Relaxed structures from a DFT study of Sb on Ge's site at the perfect screw dislocation in Ge (Fd-3m)

They can include metastable forms and reference structures, such as a clean host or a free molecule. Learned potentials proposed many of the starting structures, and made any amorphous part.

The defect in the dipole's cell (Ge575Sb, charge +1), relaxed in r2SCAN:
576
Lattice="21.2816 -19.7002 2.0054 20.7081 19.7002 -2.014 0 0 16.0607" pbc="T T T"
Ge 30.173 10.256 -1.008
Ge 27.838 9.488 -0.779
Ge 13.867 6.903 -0.657
Ge 13.873 9.361 -0.722
Ge 25.518 6.214 -0.57
Ge 16.189 10.206 -0.582
Ge 23.174 10.289 -0.568
Ge 25.487 13.591 -0.608
Ge 18.552 6.141 -0.487
Ge 20.866 6.986 -0.478
Ge 20.857 9.446 -0.523
Ge 16.189 12.667 -0.549
Ge 23.167 12.75 -0.515
Ge 18.503 13.508 -0.472
Ge 18.584 3.683 -0.341
Ge 18.479 15.966 -0.337
Ge 20.784 16.822 -0.314
Ge 20.72 19.277 -0.058
Ge 16.445 0.381 -0.031
Ge 40.817 0.405 0.001
Ge 14.188 -0.474 0.051
Ge 5.839 0.471 0.085
Ge 30.075 0.57 0.207
Ge 25.747 -3.67 0.41
Ge 14.114 -2.937 0.375
Ge 5.715 2.919 0.374
Ge 36.08 3.628 0.393
Ge 33.766 2.762 0.511
Ge 28.065 -2.824 0.562
Ge 8.047 3.668 0.631
Ge 11.826 -6.294 0.746
Ge 11.835 -3.875 0.668
Ge 8.046 6.147 0.735
Ge 30.468 -6.983 0.871
Ge 31.355 6.979 0.871
Ge 31.36 9.439 0.947
Ge 10.362 9.415 1.015
Ge 9.473 -6.984 1.082
Ge 10.361 6.948 1.094
Ge 32.779 -6.173 1.23
Ge 29 6.294 1.206
Ge 12.697 10.19 1.239
Ge 32.782 -3.693 1.327
Ge 28.997 3.875 1.275
Ge 26.677 10.291 1.283
Ge 26.675 12.76 1.346
Ge 7.064 -2.775 1.438
Ge 12.752 2.798 1.407
Ge 15.05 6.108 1.4
Ge 17.362 9.403 1.443
Ge 24.349 9.476 1.422
Ge 15.014 13.483 1.447
Ge 22.039 6.173 1.537
Ge 17.37 6.944 1.494
Ge 24.354 7.017 1.455
Ge 19.679 10.245 1.484
Ge 19.669 12.703 1.529
Ge 21.982 13.547 1.517
Ge 4.75 -3.641 1.562
Ge 35.113 -2.938 1.586
Ge 26.703 2.979 1.57
Ge 15.07 3.646 1.552
Ge 10.753 -0.567 1.674
Ge 19.756 2.859 1.703
Ge 22.061 3.713 1.676
Ge 21.951 16.004 1.662
Ge 26.568 0.52 1.78
Ge 34.993 -0.489 1.867
Ge 17.537 -0.453 2.038
Ge 24.346 -0.405 1.992
Ge 2.294 0.438 1.987
Ge 12.97 0.37 1.965
Ge 19.836 0.406 1.984
Ge 37.31 0.376 1.979
Ge 6.974 -0.341 2.115
Ge 20.042 -16.84 2.272
Ge 22.348 -15.985 2.296
Ge 22.229 -3.701 2.308
Ge 17.592 -2.91 2.28
Ge 24.539 -2.851 2.345
Ge 22.321 -13.527 2.434
Ge 19.952 -7.002 2.442
Ge 15.285 -3.755 2.385
Ge 37.259 2.824 2.351
Ge 4.545 3.738 2.388
Ge 17.66 -12.764 2.474
Ge 24.636 -12.688 2.512
Ge 17.648 -10.303 2.528
Ge 24.632 -10.228 2.547
Ge 19.966 -9.462 2.485
Ge 15.301 -6.211 2.524
Ge 22.267 -6.16 2.453
Ge 15.339 -13.604 2.564
Ge 26.955 -6.929 2.625
Ge 10.624 -2.893 2.614
Ge 12.987 -9.494 2.733
Ge 26.95 -9.387 2.69
Ge 12.988 -7.044 2.741
Ge 29.33 -3.677 2.686
Ge 32.567 3.657 2.651
Ge 29.299 -6.15 2.817
Ge 30.262 0.646 2.819
Ge 9.2 3.006 2.765
Ge 32.551 6.123 2.797
Ge 9.103 0.596 3.049
Ge 30.175 10.268 3.014
Ge 33.984 -7.056 3.236
Ge 8.299 -6.129 3.161
Ge 30.211 3.042 3.201
Ge 11.55 6.112 3.173
Ge 8.315 -3.655 3.282
Ge 11.552 3.642 3.317
Ge 27.845 7.022 3.282
Ge 13.865 9.398 3.301
Ge 27.845 9.483 3.27
Ge 31.632 -2.903 3.361
Ge 13.872 6.932 3.366
Ge 16.19 10.214 3.434
Ge 23.171 10.28 3.445
Ge 25.484 13.578 3.394
Ge 18.545 6.132 3.525
Ge 25.522 6.209 3.462
Ge 20.86 6.979 3.533
Ge 20.853 9.438 3.489
Ge 16.182 12.673 3.467
Ge 23.165 12.74 3.495
Ge 18.497 13.516 3.544
Ge 36.286 -3.759 3.59
Ge 3.546 -2.838 3.63
Ge 16.261 2.818 3.619
Ge 25.53 3.75 3.591
Ge 38.593 -2.912 3.693
Ge 23.227 2.9 3.708
Ge 18.572 3.673 3.67
Ge 18.473 15.976 3.683
Ge 20.778 16.827 3.706
Ge 38.539 -0.454 3.932
Sb 27.991 -0.35 3.871
Ge 3.38 -0.394 3.984
Ge 20.996 -0.423 4.023
Ge 16.306 0.372 3.991
Ge 23.276 0.447 3.993
Ge 33.989 0.373 4.007
Ge 40.84 0.402 3.987
Ge 20.696 19.28 3.986
Ge 13.987 -0.49 4.1
Ge 5.638 0.458 4.066
Ge 23.522 -16.809 4.276
Ge 18.865 -16.028 4.316
Ge 18.759 -3.733 4.306
Ge 21.065 -2.878 4.284
Ge 31.782 -0.584 4.299
Ge 18.788 -6.19 4.443
Ge 25.705 -3.669 4.434
Ge 14.111 -2.938 4.389
Ge 5.713 2.92 4.392
Ge 36.072 3.646 4.424
Ge 18.833 -13.568 4.461
Ge 25.807 -13.505 4.522
Ge 21.15 -12.724 4.452
Ge 21.137 -10.264 4.496
Ge 23.457 -9.427 4.54
Ge 16.474 -7.029 4.519
Ge 23.442 -6.966 4.489
Ge 14.172 -12.782 4.621
Ge 16.481 -9.488 4.552
Ge 25.765 -6.135 4.589
Ge 11.778 -3.688 4.644
Ge 28.066 -2.956 4.596
Ge 33.753 2.8 4.566
Ge 28.129 -12.692 4.698
Ge 14.166 -10.327 4.691
Ge 28.129 -10.235 4.714
Ge 11.781 -6.167 4.748
Ge 7.992 3.857 4.687
Ge 8.001 6.276 4.767
Ge 30.472 -6.996 4.9
Ge 31.359 6.953 4.878
Ge 30.459 -9.456 4.971
Ge 10.366 9.423 5.033
Ge 31.355 9.42 4.958
Ge 9.466 -6.966 5.109
Ge 10.357 6.963 5.104
Ge 32.825 -6.304 5.232
Ge 29.043 6.152 5.238
Ge 32.84 -3.884 5.31
Ge 12.694 10.208 5.286
Ge 26.658 10.316 5.296
Ge 7.075 -2.817 5.419
Ge 29.051 3.668 5.35
Ge 15.049 6.091 5.413
Ge 24.343 9.476 5.438
Ge 26.658 12.772 5.365
Ge 12.763 2.759 5.454
Ge 17.369 6.938 5.509
Ge 24.344 7.017 5.473
Ge 17.363 9.4 5.456
Ge 19.681 10.243 5.497
Ge 19.674 12.704 5.539
Ge 15.018 13.483 5.472
Ge 21.99 13.551 5.528
Ge 4.756 -3.662 5.562
Ge 35.117 -2.94 5.6
Ge 26.706 2.953 5.615
Ge 15.079 3.624 5.571
Ge 22.03 6.176 5.551
Ge 9.072 0.549 5.69
Ge 19.748 2.86 5.714
Ge 22.052 3.718 5.691
Ge 21.962 16.011 5.672
Ge 35.196 -0.478 5.925
Ge 17.53 -0.457 6.003
Ge 6.856 -0.389 5.98
Ge 24.461 -0.405 6.02
Ge 19.812 0.405 5.973
Ge 37.452 0.376 6.005
Ge 26.747 0.519 6.037
Ge 12.853 0.325 6.129
Ge 2.289 0.435 6.055
Ge 20.048 -16.845 6.282
Ge 22.354 -15.996 6.307
Ge 22.234 -3.696 6.33
Ge 17.583 -2.911 6.287
Ge 22.326 -13.537 6.447
Ge 15.279 -3.761 6.403
Ge 24.546 -2.848 6.393
Ge 37.281 2.82 6.357
Ge 4.541 3.738 6.401
Ge 17.659 -12.756 6.494
Ge 24.641 -12.696 6.527
Ge 17.649 -10.296 6.546
Ge 19.967 -9.457 6.504
Ge 19.954 -6.998 6.462
Ge 15.299 -6.219 6.53
Ge 22.271 -6.156 6.473
Ge 15.341 -13.594 6.594
Ge 24.63 -10.239 6.563
Ge 26.945 -6.964 6.64
Ge 9.202 2.872 6.632
Ge 12.979 -9.496 6.717
Ge 26.957 -9.429 6.699
Ge 12.977 -7.036 6.704
Ge 29.294 -3.705 6.743
Ge 32.513 3.64 6.704
Ge 29.277 -6.17 6.84
Ge 10.626 -3.021 6.778
Ge 32.525 6.115 6.825
Ge 31.723 -0.615 6.951
Ge 30.173 10.253 7.023
Ge 10.724 -0.613 7.063
Ge 8.278 -6.126 7.187
Ge 31.641 -3.027 7.235
Ge 11.53 6.107 7.181
Ge 27.834 7.03 7.247
Ge 33.979 -7.035 7.306
Ge 8.275 -3.657 7.331
Ge 11.512 3.634 7.301
Ge 13.873 9.361 7.309
Ge 27.838 9.482 7.252
Ge 30.204 2.877 7.381
Ge 13.867 6.903 7.373
Ge 16.189 10.206 7.448
Ge 25.487 13.591 7.421
Ge 18.552 6.14 7.543
Ge 25.518 6.207 7.47
Ge 20.856 9.445 7.507
Ge 23.174 10.289 7.462
Ge 16.189 12.666 7.482
Ge 23.166 12.75 7.514
Ge 36.283 -3.76 7.604
Ge 3.567 -2.841 7.635
Ge 16.279 2.826 7.646
Ge 25.523 3.752 7.622
Ge 20.865 6.986 7.553
Ge 18.503 13.508 7.558
Ge 38.587 -2.91 7.719
Ge 23.219 2.896 7.716
Ge 18.583 3.683 7.69
Ge 18.48 15.966 7.694
Ge 20.785 16.823 7.716
Ge 33.856 0.325 7.873
Ge 38.538 -0.457 8.001
Ge 3.521 -0.393 8.006
Ge 20.962 -0.425 8.017
Ge 16.445 0.38 8
Ge 23.257 0.44 7.977
Ge 40.818 0.405 8.031
Ge 20.721 19.278 7.973
Ge 14.188 -0.475 8.081
Ge 27.865 -0.399 8.079
Ge 5.839 0.47 8.115
Ge 23.516 -16.807 8.302
Ge 18.876 -16.021 8.326
Ge 18.749 -3.729 8.318
Ge 21.054 -2.878 8.298
Ge 30.078 0.555 8.327
Ge 14.113 -2.938 8.405
Ge 5.715 2.919 8.405
Ge 36.078 3.625 8.425
Ge 18.841 -13.565 8.472
Ge 25.809 -13.505 8.548
Ge 21.154 -12.723 8.463
Ge 21.141 -10.265 8.509
Ge 16.462 -7.031 8.536
Ge 23.446 -6.967 8.505
Ge 18.778 -6.188 8.457
Ge 25.744 -3.675 8.457
Ge 33.763 2.759 8.548
Ge 14.15 -12.775 8.642
Ge 16.472 -9.49 8.569
Ge 23.458 -9.426 8.554
Ge 25.767 -6.136 8.603
Ge 28.062 -2.833 8.617
Ge 14.145 -10.306 8.705
Ge 11.835 -3.876 8.698
Ge 8.048 3.667 8.662
Ge 28.123 -12.671 8.766
Ge 28.126 -10.218 8.762
Ge 11.826 -6.296 8.777
Ge 8.047 6.146 8.767
Ge 30.469 -6.988 8.918
Ge 31.351 6.973 8.904
Ge 30.465 -9.452 8.991
Ge 10.363 9.413 9.049
Ge 31.358 9.434 8.979
Ge 9.472 -6.986 9.112
Ge 10.361 6.947 9.126
Ge 28.997 6.283 9.241
Ge 32.78 -6.174 9.263
Ge 28.985 3.863 9.32
Ge 12.698 10.19 9.27
Ge 26.676 10.292 9.312
Ge 32.786 -3.695 9.369
Ge 12.752 2.798 9.437
Ge 15.05 6.107 9.431
Ge 26.675 12.76 9.375
Ge 7.064 -2.775 9.468
Ge 17.37 6.944 9.524
Ge 24.352 7.02 9.488
Ge 17.362 9.403 9.473
Ge 24.348 9.479 9.452
Ge 19.678 10.245 9.514
Ge 15.015 13.482 9.478
Ge 21.982 13.548 9.547
Ge 4.75 -3.641 9.592
Ge 35.116 -2.939 9.619
Ge 26.707 2.926 9.622
Ge 15.07 3.646 9.583
Ge 22.038 6.172 9.568
Ge 19.669 12.703 9.559
Ge 10.753 -0.568 9.704
Ge 19.755 2.859 9.734
Ge 22.06 3.712 9.711
Ge 21.951 16.005 9.692
Ge 34.994 -0.49 9.902
Ge 24.369 -0.401 10.033
Ge 2.294 0.439 10.017
Ge 12.97 0.37 9.995
Ge 19.831 0.405 10.02
Ge 37.31 0.376 10.011
Ge 26.623 0.463 9.965
Ge 17.532 -0.454 10.07
Ge 6.974 -0.341 10.146
Ge 20.042 -16.84 10.302
Ge 22.347 -15.985 10.327
Ge 22.229 -3.703 10.34
Ge 17.59 -2.911 10.312
Ge 15.284 -3.756 10.415
Ge 24.534 -2.847 10.389
Ge 37.261 2.824 10.381
Ge 4.545 3.739 10.419
Ge 22.321 -13.527 10.464
Ge 17.657 -12.766 10.505
Ge 24.635 -12.688 10.543
Ge 19.964 -9.463 10.516
Ge 19.951 -7.003 10.472
Ge 22.265 -6.16 10.485
Ge 15.336 -13.607 10.596
Ge 17.646 -10.305 10.558
Ge 24.632 -10.228 10.578
Ge 15.299 -6.213 10.554
Ge 10.624 -2.893 10.644
Ge 26.95 -9.387 10.721
Ge 26.955 -6.929 10.659
Ge 29.316 -3.663 10.744
Ge 32.551 3.644 10.684
Ge 12.985 -9.496 10.764
Ge 12.987 -7.046 10.771
Ge 9.201 3.006 10.796
Ge 32.547 6.113 10.829
Ge 29.293 -6.136 10.854
Ge 30.101 0.598 10.967
Ge 30.175 10.269 11.044
Ge 9.103 0.596 11.079
Ge 8.299 -6.129 11.191
Ge 30.2 3.01 11.237
Ge 11.551 6.111 11.204
Ge 33.985 -7.057 11.269
Ge 8.315 -3.655 11.312
Ge 11.553 3.64 11.348
Ge 27.842 7.027 11.31
Ge 13.866 9.397 11.332
Ge 27.844 9.486 11.299
Ge 31.627 -2.897 11.393
Ge 13.873 6.932 11.397
Ge 25.484 13.579 11.423
Ge 25.52 6.209 11.49
Ge 20.853 9.439 11.519
Ge 16.191 10.214 11.465
Ge 23.169 10.283 11.474
Ge 16.183 12.673 11.497
Ge 23.164 12.742 11.525
Ge 36.288 -3.759 11.622
Ge 16.26 2.819 11.65
Ge 25.533 3.752 11.619
Ge 18.544 6.133 11.556
Ge 20.859 6.98 11.563
Ge 18.497 13.516 11.575
Ge 38.594 -2.912 11.724
Ge 3.546 -2.837 11.661
Ge 23.231 2.896 11.739
Ge 18.571 3.673 11.701
Ge 18.473 15.976 11.714
Ge 20.778 16.827 11.737
Ge 27.974 -0.348 11.899
Ge 38.541 -0.454 11.962
Ge 3.38 -0.393 12.014
Ge 16.303 0.372 12.022
Ge 23.278 0.442 12.024
Ge 33.978 0.373 12.034
Ge 40.841 0.403 12.017
Ge 20.697 19.28 12.016
Ge 13.986 -0.49 12.131
Ge 20.997 -0.422 12.055
Ge 5.638 0.458 12.097
Ge 23.523 -16.809 12.306
Ge 18.865 -16.027 12.346
Ge 18.759 -3.733 12.337
Ge 21.064 -2.877 12.314
Ge 31.765 -0.571 12.319
Ge 14.111 -2.938 12.42
Ge 5.713 2.921 12.422
Ge 18.834 -13.567 12.491
Ge 21.15 -12.722 12.482
Ge 21.14 -10.261 12.526
Ge 16.473 -7.03 12.549
Ge 23.451 -6.958 12.518
Ge 18.787 -6.191 12.473
Ge 25.742 -3.646 12.459
Ge 36.073 3.647 12.454
Ge 25.808 -13.505 12.553
Ge 16.479 -9.489 12.582
Ge 23.459 -9.42 12.57
Ge 25.771 -6.114 12.617
Ge 28.058 -2.782 12.583
Ge 33.756 2.802 12.592
Ge 14.168 -12.786 12.652
Ge 28.129 -12.691 12.729
Ge 14.164 -10.331 12.721
Ge 28.13 -10.234 12.744
Ge 11.778 -3.687 12.675
Ge 7.992 3.857 12.718
Ge 11.781 -6.166 12.778
Ge 8.002 6.277 12.797
Ge 30.469 -6.991 12.93
Ge 31.359 6.957 12.906
Ge 30.458 -9.452 13.002
Ge 31.357 9.423 12.987
Ge 9.466 -6.965 13.139
Ge 10.357 6.963 13.133
Ge 10.367 9.423 13.06
Ge 32.824 -6.302 13.262
Ge 32.837 -3.882 13.338
Ge 29.042 6.164 13.265
Ge 12.694 10.208 13.316
Ge 26.658 10.32 13.325
Ge 7.075 -2.816 13.449
Ge 29.039 3.688 13.36
Ge 15.05 6.091 13.444
Ge 26.658 12.774 13.395
Ge 12.763 2.759 13.485
Ge 17.369 6.938 13.54
Ge 24.342 7.023 13.498
Ge 17.363 9.4 13.487
Ge 24.342 9.48 13.466
Ge 19.682 10.243 13.528
Ge 15.017 13.483 13.502
Ge 4.756 -3.661 13.592
Ge 35.115 -2.94 13.63
Ge 26.71 2.931 13.628
Ge 15.078 3.624 13.602
Ge 22.03 6.177 13.581
Ge 19.674 12.704 13.57
Ge 21.99 13.551 13.559
Ge 9.072 0.55 13.72
Ge 19.748 2.861 13.744
Ge 22.052 3.719 13.717
Ge 21.962 16.011 13.703
Ge 35.195 -0.476 13.948
Ge 26.824 0.48 13.907
Ge 17.529 -0.457 14.033
Ge 6.856 -0.389 14.01
Ge 24.508 -0.391 14.034
Ge 19.81 0.406 14.001
Ge 37.451 0.377 14.033
Ge 2.289 0.436 14.085
Ge 12.852 0.325 14.16
Ge 20.049 -16.844 14.312
Ge 22.355 -15.995 14.337
Ge 17.584 -2.911 14.317
Ge 15.28 -3.761 14.433
Ge 22.242 -3.691 14.356
Ge 24.554 -2.837 14.406
Ge 37.283 2.821 14.385
Ge 4.541 3.738 14.431
Ge 22.327 -13.535 14.477
Ge 17.66 -12.754 14.524
Ge 19.969 -9.454 14.534
Ge 19.958 -6.995 14.491
Ge 22.275 -6.151 14.501
Ge 15.342 -13.592 14.623
Ge 24.642 -12.694 14.557
Ge 17.651 -10.294 14.575
Ge 24.632 -10.235 14.592
Ge 15.3 -6.218 14.561
Ge 12.98 -9.494 14.747
Ge 26.958 -9.422 14.728
Ge 12.978 -7.034 14.735
Ge 26.95 -6.956 14.663
Ge 29.275 -3.667 14.716
Ge 9.201 2.872 14.663
Ge 32.52 3.649 14.727
Ge 10.627 -3.02 14.808
Ge 29.273 -6.139 14.859
Ge 31.74 -0.62 14.946
Ge 32.528 6.122 14.852
Ge 10.724 -0.612 15.094
Ge 8.278 -6.124 15.217
Ge 11.53 6.107 15.211
Ge 33.979 -7.034 15.334
Ge 31.626 -3.026 15.257
Ge 11.511 3.634 15.331
Ge 27.834 7.039 15.273
Ge 8.276 -3.656 15.361
Ge 30.205 2.904 15.381
Ge 36.282 -3.76 15.633
Ge 25.522 3.761 15.619
Ge 38.585 -2.91 15.75
Ge 3.568 -2.841 15.666
Ge 16.279 2.827 15.676
Ge 23.221 2.899 15.742
Ge 33.858 0.327 15.898
Ge 38.536 -0.457 16.03
Ge 3.521 -0.393 16.037
Ge 20.969 -0.423 16.039
Ge 27.866 -0.4 16.023
Ge 23.267 0.44 15.978
Ge 23.516 -16.807 16.332
Ge 18.752 -3.727 16.348
Ge 21.058 -2.876 16.323
Ge 18.877 -16.02 16.356
Ge 18.842 -13.563 16.502
Ge 21.156 -12.721 16.493
Ge 21.143 -10.263 16.539
Ge 23.45 -6.963 16.533
Ge 18.78 -6.186 16.487
Ge 25.81 -13.504 16.577
Ge 16.475 -9.488 16.599
Ge 23.46 -9.423 16.583
Ge 16.465 -7.029 16.566
Ge 25.771 -6.132 16.628
Ge 14.153 -12.77 16.671
Ge 14.147 -10.302 16.734
Ge 28.123 -12.669 16.796
Ge 28.126 -10.216 16.789
Ge 30.464 -9.449 17.015
